Relaxed structures from a DFT study of SiCl3N(CH3)2 adsorbed on Si-terminated NbSi2(10-12)

They can include metastable forms and reference structures, such as a clean host or a free molecule. Learned potentials proposed many of the starting structures, and made any amorphous part.

A slab (C2Cl3H6NNb27Si61), relaxed in rev-vdW-DF2 with the first 45 atoms held:
100
Lattice="14.3393 0 0 -4.658 10.7008 0 0 0 25" pbc="T T F"
Si 10.837 1.617 6
Si 6.56 2.243 6.037
Si -0.275 5.184 6
Si 9.787 5.81 6.037
Si 2.952 8.751 6
Si -1.325 9.377 6.037
Si 13.782 0.504 6.487
Si 2.67 4.071 6.487
Si 5.897 7.638 6.487
Nb 8.364 0.541 6.881
Si 4.105 1.081 6.863
Nb 11.592 4.108 6.881
Si 7.332 4.648 6.863
Nb 0.479 7.674 6.881
Si 10.559 8.215 6.863
Nb 0.284 2.986 7.313
Nb 3.511 6.553 7.313
Nb 6.738 10.12 7.313
Nb 1.702 0.082 7.744
Nb 4.929 3.648 7.744
Nb 8.156 7.215 7.744
Si 9.119 3.031 7.763
Si -1.993 6.598 7.763
Si 1.234 10.165 7.763
Si 12.238 1.901 8.138
Si 1.126 5.468 8.138
Si 4.353 9.035 8.138
Si 6.803 2.023 8.588
Si 2.526 2.649 8.626
Si 10.03 5.59 8.588
Si 5.753 6.216 8.626
Si -1.082 9.157 8.588
Si 8.981 9.783 8.626
Si 9.748 0.911 9.076
Si -1.364 4.478 9.076
Si 1.863 8.045 9.076
Nb 4.331 0.947 9.47
Si 0.071 1.487 9.451
Nb 7.558 4.514 9.47
Si 3.298 5.054 9.451
Nb 10.785 8.081 9.47
Si 6.525 8.621 9.451
Nb 10.589 3.393 9.901
Nb -0.523 6.96 9.901
Nb 2.704 10.526 9.901
Nb 12.008 0.499 10.314
Si 5.087 3.425 10.322
Nb 0.894 4.057 10.305
Si 8.311 6.993 10.325
Nb 4.121 7.628 10.31
Si -2.799 10.558 10.321
Si 8.222 2.304 10.712
Si 11.445 5.87 10.716
Si 0.337 9.438 10.71
Si 12.832 3.064 11.173
Si 1.724 6.635 11.179
Si 4.951 10.206 11.18
Si 2.729 2.429 11.253
Si 5.953 6 11.257
Si 9.176 9.568 11.264
Si 5.706 1.328 11.712
Si 8.943 4.894 11.708
Si -2.172 8.456 11.703
Nb 0.313 1.386 12.034
Nb 3.535 4.949 12.04
Nb 6.764 8.521 12.039
Si 10.453 1.897 12.214
Si -0.651 5.474 12.217
Si 2.579 9.036 12.215
Nb 3.359 0.203 12.406
Nb 6.586 3.772 12.409
Nb 9.811 7.339 12.414
Si 12.258 0.269 12.944
Nb 7.965 0.887 12.863
Si 1.143 3.814 12.924
Nb 11.211 4.449 12.862
Si 4.383 7.36 12.945
Nb 0.082 8.023 12.867
Si 4.197 2.635 13.21
Si 7.436 6.207 13.204
Si -3.664 9.767 13.196
Si 12.911 2.664 13.611
Si 8.92 3.3 13.598
Si 1.716 6.192 13.577
Si -2.192 6.872 13.604
Si 4.919 9.73 13.573
Si 1.034 10.43 13.607
H 0.541 0.78 15.585
H 1.153 3.05 15.735
H 13.263 0.215 16.075
N -0.774 2.319 16.165
H -0.032 4.312 16.171
C -0.278 0.934 16.304
Cl 10.641 1.349 16.406
C 0.311 3.295 16.401
Cl 11.502 4.575 16.682
Si 12.082 2.65 17.023
H 0.104 0.743 17.323
H 0.669 3.256 17.445
Cl 12.364 2.409 19.044

A slab (C2Cl3H6NNb27Si61), relaxed in rev-vdW-DF2 with the first 45 atoms held:
100
Lattice="14.3393 0 0 -4.658 10.7008 0 0 0 25" pbc="T T F"
Si 10.837 1.617 6
Si 6.56 2.243 6.037
Si -0.275 5.184 6
Si 9.787 5.81 6.037
Si 2.952 8.751 6
Si -1.325 9.377 6.037
Si 13.782 0.504 6.487
Si 2.67 4.071 6.487
Si 5.897 7.638 6.487
Nb 8.364 0.541 6.881
Si 4.105 1.081 6.863
Nb 11.592 4.108 6.881
Si 7.332 4.648 6.863
Nb 0.479 7.674 6.881
Si 10.559 8.215 6.863
Nb 0.284 2.986 7.313
Nb 3.511 6.553 7.313
Nb 6.738 10.12 7.313
Nb 1.702 0.082 7.744
Nb 4.929 3.648 7.744
Nb 8.156 7.215 7.744
Si 9.119 3.031 7.763
Si -1.993 6.598 7.763
Si 1.234 10.165 7.763
Si 12.238 1.901 8.138
Si 1.126 5.468 8.138
Si 4.353 9.035 8.138
Si 6.803 2.023 8.588
Si 2.526 2.649 8.626
Si 10.03 5.59 8.588
Si 5.753 6.216 8.626
Si -1.082 9.157 8.588
Si 8.981 9.783 8.626
Si 9.748 0.911 9.076
Si -1.364 4.478 9.076
Si 1.863 8.045 9.076
Nb 4.331 0.947 9.47
Si 0.071 1.487 9.451
Nb 7.558 4.514 9.47
Si 3.298 5.054 9.451
Nb 10.785 8.081 9.47
Si 6.525 8.621 9.451
Nb 10.589 3.393 9.901
Nb -0.523 6.96 9.901
Nb 2.704 10.526 9.901
Nb 12.007 0.496 10.309
Si 5.086 3.425 10.324
Nb 0.895 4.058 10.305
Si 8.312 6.992 10.324
Nb 4.121 7.628 10.31
Si -2.798 10.557 10.322
Si 8.222 2.302 10.711
Si 11.445 5.871 10.712
Si 0.336 9.437 10.711
Si 12.833 3.063 11.175
Si 1.724 6.634 11.181
Si 4.949 10.205 11.181
Si 2.725 2.431 11.26
Si 5.951 5.998 11.258
Si 9.178 9.566 11.262
Si 5.708 1.327 11.711
Si 8.939 4.893 11.713
Si -2.177 8.456 11.712
Nb 0.311 1.384 12.032
Nb 3.534 4.948 12.041
Nb 6.764 8.521 12.036
Si 10.45 1.903 12.207
Si -0.653 5.472 12.212
Si 2.577 9.037 12.219
Nb 3.359 0.202 12.406
Nb 6.587 3.771 12.411
Nb 9.811 7.337 12.412
Si 12.253 0.27 12.928
Nb 7.966 0.89 12.868
Si 1.131 3.811 12.937
Nb 11.208 4.447 12.854
Si 4.382 7.365 12.946
Nb 0.081 8.022 12.866
Si 4.206 2.637 13.208
Si 7.431 6.209 13.205
Si -3.671 9.773 13.203
Si 12.895 2.65 13.611
Si 8.928 3.3 13.612
Si 1.708 6.183 13.579
Si -2.194 6.858 13.608
Si 4.931 9.741 13.577
Si 1.033 10.431 13.609
H 8.129 10.64 15.634
H 11.064 1.579 15.882
H 0.151 0.334 15.974
N 13.116 1.937 16.217
C 13.457 0.504 16.302
Cl 1.8 2.583 16.331
H 11.439 3.225 16.446
Cl -0.561 4.944 16.531
C 11.698 2.165 16.567
Si -0.086 3.013 16.979
H 13.33 0.119 17.33
H 11.486 1.851 17.604
Cl -0.14 2.785 19.02

A slab (C2Cl3H6NNb27Si61), relaxed in rev-vdW-DF2 with the first 45 atoms held:
100
Lattice="14.3393 0 0 -4.658 10.7008 0 0 0 25" pbc="T T F"
Si 10.837 1.617 6
Si 6.56 2.243 6.037
Si -0.275 5.184 6
Si 9.787 5.81 6.037
Si 2.952 8.751 6
Si -1.325 9.377 6.037
Si 13.782 0.504 6.487
Si 2.67 4.071 6.487
Si 5.897 7.638 6.487
Nb 8.364 0.541 6.881
Si 4.105 1.081 6.863
Nb 11.592 4.108 6.881
Si 7.332 4.648 6.863
Nb 0.479 7.674 6.881
Si 10.559 8.215 6.863
Nb 0.284 2.986 7.313
Nb 3.511 6.553 7.313
Nb 6.738 10.12 7.313
Nb 1.702 0.082 7.744
Nb 4.929 3.648 7.744
Nb 8.156 7.215 7.744
Si 9.119 3.031 7.763
Si -1.993 6.598 7.763
Si 1.234 10.165 7.763
Si 12.238 1.901 8.138
Si 1.126 5.468 8.138
Si 4.353 9.035 8.138
Si 6.803 2.023 8.588
Si 2.526 2.649 8.626
Si 10.03 5.59 8.588
Si 5.753 6.216 8.626
Si -1.082 9.157 8.588
Si 8.981 9.783 8.626
Si 9.748 0.911 9.076
Si -1.364 4.478 9.076
Si 1.863 8.045 9.076
Nb 4.331 0.947 9.47
Si 0.071 1.487 9.451
Nb 7.558 4.514 9.47
Si 3.298 5.054 9.451
Nb 10.785 8.081 9.47
Si 6.525 8.621 9.451
Nb 10.589 3.393 9.901
Nb -0.523 6.96 9.901
Nb 2.704 10.526 9.901
Nb 12.006 0.494 10.31
Si 5.087 3.422 10.322
Nb 0.896 4.064 10.31
Si 8.314 6.993 10.323
Nb 4.122 7.624 10.305
Si -2.8 10.56 10.324
Si 8.222 2.303 10.712
Si 11.45 5.87 10.712
Si 0.333 9.436 10.712
Si 12.834 3.07 11.178
Si 1.72 6.629 11.177
Si 4.951 10.202 11.18
Si 2.722 2.433 11.265
Si 5.954 5.997 11.257
Si 9.178 9.566 11.26
Si 5.708 1.321 11.713
Si 8.933 4.895 11.713
Si -2.172 8.461 11.71
Nb 0.31 1.388 12.037
Nb 3.539 4.95 12.031
Nb 6.762 8.517 12.04
Si 10.463 1.903 12.219
Si -0.661 5.468 12.21
Si 2.572 9.043 12.209
Nb 3.358 0.202 12.411
Nb 6.585 3.769 12.407
Nb 9.814 7.339 12.41
Si 12.267 0.24 12.944
Nb 7.965 0.888 12.868
Si 1.14 3.839 12.939
Nb 11.192 4.456 12.866
Si 4.359 7.386 12.926
Nb 0.097 8.014 12.855
Si 4.213 2.637 13.205
Si 7.427 6.204 13.21
Si -3.677 9.777 13.206
Si 12.839 2.629 13.577
Si 8.919 3.298 13.609
Si 1.788 6.217 13.617
Si -2.186 6.87 13.607
Si 4.949 9.763 13.579
Si 1.034 10.421 13.614
H 4.579 6.376 15.554
H 4.212 4.657 15.816
H 2.9 8.062 15.84
C 4.038 5.669 16.202
N 2.598 5.999 16.167
Cl 2.016 2.961 16.336
Cl -0.386 5.277 16.546
H 1.297 7.65 16.497
C 2.367 7.408 16.55
Si 1.56 4.847 16.964
H 4.444 5.75 17.227
H 2.74 7.611 17.57
Cl 1.828 4.934 18.999

A slab (C2Cl3H6NNb27Si61), relaxed in rev-vdW-DF2 with the first 45 atoms held:
100
Lattice="14.3393 0 0 -4.658 10.7008 0 0 0 25" pbc="T T F"
Si 10.837 1.617 6
Si 6.56 2.243 6.037
Si -0.275 5.184 6
Si 9.787 5.81 6.037
Si 2.952 8.751 6
Si -1.325 9.377 6.037
Si 13.782 0.504 6.487
Si 2.67 4.071 6.487
Si 5.897 7.638 6.487
Nb 8.364 0.541 6.881
Si 4.105 1.081 6.863
Nb 11.592 4.108 6.881
Si 7.332 4.648 6.863
Nb 0.479 7.674 6.881
Si 10.559 8.215 6.863
Nb 0.284 2.986 7.313
Nb 3.511 6.553 7.313
Nb 6.738 10.12 7.313
Nb 1.702 0.082 7.744
Nb 4.929 3.648 7.744
Nb 8.156 7.215 7.744
Si 9.119 3.031 7.763
Si -1.993 6.598 7.763
Si 1.234 10.165 7.763
Si 12.238 1.901 8.138
Si 1.126 5.468 8.138
Si 4.353 9.035 8.138
Si 6.803 2.023 8.588
Si 2.526 2.649 8.626
Si 10.03 5.59 8.588
Si 5.753 6.216 8.626
Si -1.082 9.157 8.588
Si 8.981 9.783 8.626
Si 9.748 0.911 9.076
Si -1.364 4.478 9.076
Si 1.863 8.045 9.076
Nb 4.331 0.947 9.47
Si 0.071 1.487 9.451
Nb 7.558 4.514 9.47
Si 3.298 5.054 9.451
Nb 10.785 8.081 9.47
Si 6.525 8.621 9.451
Nb 10.589 3.393 9.901
Nb -0.523 6.96 9.901
Nb 2.704 10.526 9.901
Nb 12.007 0.49 10.305
Si 5.085 3.426 10.324
Nb 0.894 4.061 10.31
Si 8.314 6.989 10.322
Nb 4.123 7.631 10.311
Si -2.798 10.56 10.323
Si 8.218 2.302 10.711
Si 11.449 5.87 10.712
Si 0.337 9.437 10.712
Si 12.836 3.069 11.18
Si 1.722 6.637 11.178
Si 4.948 10.196 11.176
Si 2.724 2.432 11.26
Si 5.949 6.001 11.266
Si 9.181 9.564 11.257
Si 5.713 1.327 11.711
Si 8.935 4.888 11.713
Si -2.179 8.462 11.713
Nb 0.308 1.383 12.04
Nb 3.537 4.955 12.037
Nb 6.766 8.517 12.031
Si 10.457 1.909 12.209
Si -0.649 5.47 12.219
Si 2.566 9.034 12.21
Nb 3.36 0.205 12.411
Nb 6.585 3.769 12.411
Nb 9.812 7.336 12.407
Si 12.244 0.253 12.926
Nb 7.981 0.881 12.854
Si 1.154 3.807 12.944
Nb 11.192 4.455 12.868
Si 4.367 7.406 12.94
Nb 0.08 8.023 12.866
Si 4.208 2.643 13.206
Si 7.441 6.204 13.205
Si -3.686 9.771 13.21
Si 12.833 2.629 13.579
Si 8.919 3.287 13.614
Si 1.725 6.195 13.577
Si -2.193 6.865 13.609
Si 5.016 9.787 13.616
Si 1.042 10.437 13.608
H 7.776 10.059 15.584
H 10.69 0.974 15.844
H 7.471 8.325 15.828
C 7.256 9.327 16.221
N 5.805 9.602 16.174
Cl 5.328 6.547 16.336
H 9.099 0.504 16.49
Cl 2.846 8.776 16.534
C 10.177 0.302 16.552
Si 4.803 8.414 16.964
H 7.65 9.414 17.249
H 10.534 0.521 17.573
Cl 5.057 8.508 19

A slab (C2Cl3H6NNb27Si61), relaxed in rev-vdW-DF2 with the first 45 atoms held:
100
Lattice="14.3393 0 0 -4.658 10.7008 0 0 0 25" pbc="T T F"
Si 10.837 1.617 6
Si 6.56 2.243 6.037
Si -0.275 5.184 6
Si 9.787 5.81 6.037
Si 2.952 8.751 6
Si -1.325 9.377 6.037
Si 13.782 0.504 6.487
Si 2.67 4.071 6.487
Si 5.897 7.638 6.487
Nb 8.364 0.541 6.881
Si 4.105 1.081 6.863
Nb 11.592 4.108 6.881
Si 7.332 4.648 6.863
Nb 0.479 7.674 6.881
Si 10.559 8.215 6.863
Nb 0.284 2.986 7.313
Nb 3.511 6.553 7.313
Nb 6.738 10.12 7.313
Nb 1.702 0.082 7.744
Nb 4.929 3.648 7.744
Nb 8.156 7.215 7.744
Si 9.119 3.031 7.763
Si -1.993 6.598 7.763
Si 1.234 10.165 7.763
Si 12.238 1.901 8.138
Si 1.126 5.468 8.138
Si 4.353 9.035 8.138
Si 6.803 2.023 8.588
Si 2.526 2.649 8.626
Si 10.03 5.59 8.588
Si 5.753 6.216 8.626
Si -1.082 9.157 8.588
Si 8.981 9.783 8.626
Si 9.748 0.911 9.076
Si -1.364 4.478 9.076
Si 1.863 8.045 9.076
Nb 4.331 0.947 9.47
Si 0.071 1.487 9.451
Nb 7.558 4.514 9.47
Si 3.298 5.054 9.451
Nb 10.785 8.081 9.47
Si 6.525 8.621 9.451
Nb 10.589 3.393 9.901
Nb -0.523 6.96 9.901
Nb 2.704 10.526 9.901
Nb 12.006 0.494 10.311
Si 5.087 3.422 10.322
Nb 0.895 4.065 10.312
Si 8.313 6.993 10.323
Nb 4.122 7.625 10.309
Si -2.801 10.56 10.323
Si 8.223 2.303 10.712
Si 11.45 5.869 10.711
Si 0.333 9.438 10.708
Si 12.834 3.071 11.181
Si 1.722 6.63 11.171
Si 4.951 10.203 11.183
Si 2.718 2.432 11.262
Si 5.952 5.998 11.26
Si 9.178 9.567 11.261
Si 5.713 1.318 11.707
Si 8.936 4.894 11.709
Si -2.174 8.462 11.71
Nb 0.31 1.387 12.037
Nb 3.537 4.951 12.033
Nb 6.762 8.516 12.04
Si 10.463 1.903 12.22
Si -0.66 5.468 12.21
Si 2.574 9.039 12.211
Nb 3.358 0.202 12.407
Nb 6.588 3.768 12.405
Nb 9.813 7.339 12.409
Nb 0.094 8.016 12.848
Si 12.266 0.235 12.945
Nb 7.965 0.887 12.868
Si 1.142 3.832 12.944
Nb 11.193 4.457 12.868
Si 4.361 7.374 12.943
Si 4.218 2.636 13.192
Si 7.434 6.204 13.207
Si -3.677 9.777 13.207
Si 12.827 2.617 13.579
Si 8.918 3.3 13.609
Si 1.772 6.216 13.607
Si -2.186 6.87 13.606
Si 4.932 9.746 13.581
Si 1.032 10.423 13.61
H -0.072 6.576 15.943
H 1.741 8.166 15.861
Cl 4.936 5.266 16.224
N 1.96 6.105 16.243
Cl 2.423 3.051 16.347
H 0.235 4.859 16.314
H 3.404 7.669 16.273
C 2.343 7.508 16.51
C 0.531 5.888 16.559
Si 3.047 4.913 16.897
H 0.323 6.089 17.624
H 2.156 7.78 17.563
Cl 3.061 5.002 18.95
